Relaxed point defects in Cd5Se4S (P3m1)

Each is one defect in a periodic cell, named by the atoms that it adds and removes. Nearby atoms may have rearranged, and its site needn't be the most stable one. Unless it was free, the lattice is the bulk crystal's, which may come from another functional.

One Cd vacancy (Cd39S8Se32), relaxed in r2SCAN+rVV10:
79
Lattice="-8.5622 0 0 4.2811 -7.4151 0 0 0 34.9162" pbc="T T T"
S -4.246 -4.953 0.712
S 0.037 -4.945 0.724
S -6.388 -1.236 0.716
S -2.107 -1.239 0.701
Cd -2.134 -1.239 3.247
Cd -4.275 -4.954 3.259
Cd 0.011 -4.951 3.27
Cd -6.412 -1.237 3.262
Se -6.412 -3.71 4.173
Se -2.136 -3.711 4.161
Se -4.271 -0.007 4.181
Se 0.004 -0.01 4.171
Cd -2.171 -3.715 6.817
Cd 2.108 -3.71 6.834
Cd -4.31 -0.01 6.843
Cd -0.031 -0.018 6.83
S -4.311 -4.955 7.543
S -0.034 -4.947 7.562
S -2.17 -1.252 7.571
S -6.453 -1.243 7.576
Cd -4.334 -4.96 10.08
Cd -0.069 -4.937 10.109
Cd -2.194 -1.264 10.118
Cd -6.481 -1.237 10.129
Se -0.047 -7.413 11.002
Se 2.092 -3.723 11.005
Se -0.067 -0.003 11.03
Se -2.217 -3.731 11.053
Cd -0.041 -7.383 13.653
Cd 4.165 -7.408 13.687
Cd -2.302 -3.77 13.715
Cd 2.082 -3.74 13.653
Se -6.485 -1.23 14.46
Se -0.087 -4.919 14.568
Se -2.238 -1.277 14.57
Se -4.42 -4.985 14.735
Cd -6.501 -1.235 17.068
Cd -0.006 -4.834 17.215
Cd -2.239 -1.28 17.221
Cd -4.519 -4.989 17.447
Se -0.083 -7.357 18.035
Se -2.274 -3.775 18.142
Se -0.08 -0.151 18.203
Se 1.987 -3.54 18.347
Cd 0.345 -1.957 20.242
Cd 0.276 -7.043 20.612
Cd -2.247 -3.996 20.808
Se 0.295 -4.533 21.496
Se -2.213 -1.404 21.49
Se -3.852 -5.914 21.648
Se -6.585 -0.329 21.712
Cd 0.119 -4.83 24.111
Cd -2.129 -1.296 24.107
Cd -4.091 -5.134 24.234
Cd -6.375 -1.118 24.344
Se -6.201 -3.677 24.967
Se 0.117 -7.311 25.067
Se -2.051 -3.735 25.128
Se -0.042 -0.123 25.265
Cd -6.277 -3.689 27.635
Cd 0.109 -7.362 27.725
Cd -2.038 -3.721 27.778
Cd -8.499 -0.037 27.909
Se 0.151 -4.897 28.643
Se -6.287 -1.242 28.649
Se -4.194 -4.94 28.678
Se -2.108 -1.259 28.718
Cd -4.22 -4.939 31.331
Cd 0.088 -4.929 31.299
Cd -6.338 -1.244 31.305
Cd -2.096 -1.245 31.368
Se 0.054 -7.392 32.241
Se -6.35 -3.7 32.25
Se -2.065 -3.727 32.241
Se -8.49 -0.009 32.217
Cd 0.031 -7.412 34.9
Cd -6.386 -3.709 34.909
Cd -2.103 -3.717 34.901
Cd -8.524 -0.005 34.879

One Se vacancy (Cd40S8Se31), relaxed in r2SCAN+rVV10:
79
Lattice="-8.5622 0 0 4.2811 -7.4151 0 0 0 34.9162" pbc="T T T"
S -4.25 -4.961 0.696
S 0.03 -4.967 0.699
S -6.386 -1.251 0.699
S -2.116 -1.25 0.695
Cd -4.274 -4.947 3.244
Cd 0.006 -4.949 3.246
Cd -6.414 -1.238 3.246
Cd -2.135 -1.239 3.243
Se -6.417 -3.71 4.177
Se -2.135 -3.71 4.177
Se -8.557 -0.004 4.177
Se -4.276 -0.003 4.178
Cd -0.028 -7.399 6.835
Cd 4.258 -7.399 6.839
Cd -2.167 -3.696 6.839
Cd 2.111 -3.691 6.838
S -4.311 -4.926 7.593
S -0.027 -4.93 7.601
S -6.446 -1.22 7.601
S -2.168 -1.22 7.583
Cd -4.343 -4.908 10.141
Cd -0.045 -4.927 10.15
Cd -6.459 -1.206 10.15
Cd -2.197 -1.204 10.125
Se -0.041 -7.392 11.105
Se 4.227 -7.386 11.054
Se -2.193 -3.676 11.054
Se 2.083 -3.674 11.088
Cd 4.185 -7.369 13.7
Cd -2.228 -3.648 13.7
Cd 2.022 -3.639 13.75
Cd -0.043 -7.391 13.773
Se -4.377 -4.888 14.616
Se -0.112 -4.9 14.653
Se -6.515 -1.161 14.653
Se -2.184 -1.211 14.723
Cd -4.336 -4.912 17.247
Cd -0.186 -4.882 17.309
Cd -6.568 -1.106 17.309
Cd -2.161 -1.224 17.405
Se -0.068 -7.376 18.141
Se 2.019 -3.638 18.089
Se 4.193 -7.286 18.389
Se -2.297 -3.696 18.389
Cd 1.434 -3.3 20.592
Cd -4.071 -0.122 20.766
Cd -4.164 -6.839 21.102
Cd -2.581 -4.097 21.102
Se -1.919 -1.364 21.554
Se -0.095 -5.049 21.662
Se -6.378 -1.101 21.662
Cd -4.032 -5.087 23.554
Cd -2.038 -1.295 24.192
Cd 0.133 -4.958 24.322
Cd -6.343 -1.344 24.322
Se -6.118 -3.883 24.933
Se -4.188 -7.378 25.021
Se -2.126 -3.807 25.021
Se -4.177 -0.06 25.118
Cd -6.268 -3.797 27.601
Cd -2.085 -3.777 27.677
Cd -8.474 -0.014 27.677
Cd -4.187 -0.055 27.76
Se 0.11 -4.96 28.575
Se -6.353 -1.324 28.575
Se -2.028 -1.301 28.614
Se -4.188 -4.998 28.678
Cd 0.07 -4.969 31.233
Cd -6.365 -1.284 31.233
Cd -4.22 -4.979 31.33
Cd -2.075 -1.274 31.268
Se -6.37 -3.738 32.21
Se -2.064 -3.742 32.204
Se -8.494 -0.049 32.204
Se -4.229 -0.031 32.167
Cd -4.253 -0.017 34.833
Cd -6.395 -3.723 34.869
Cd -2.105 -3.724 34.864
Cd -8.53 -0.023 34.864
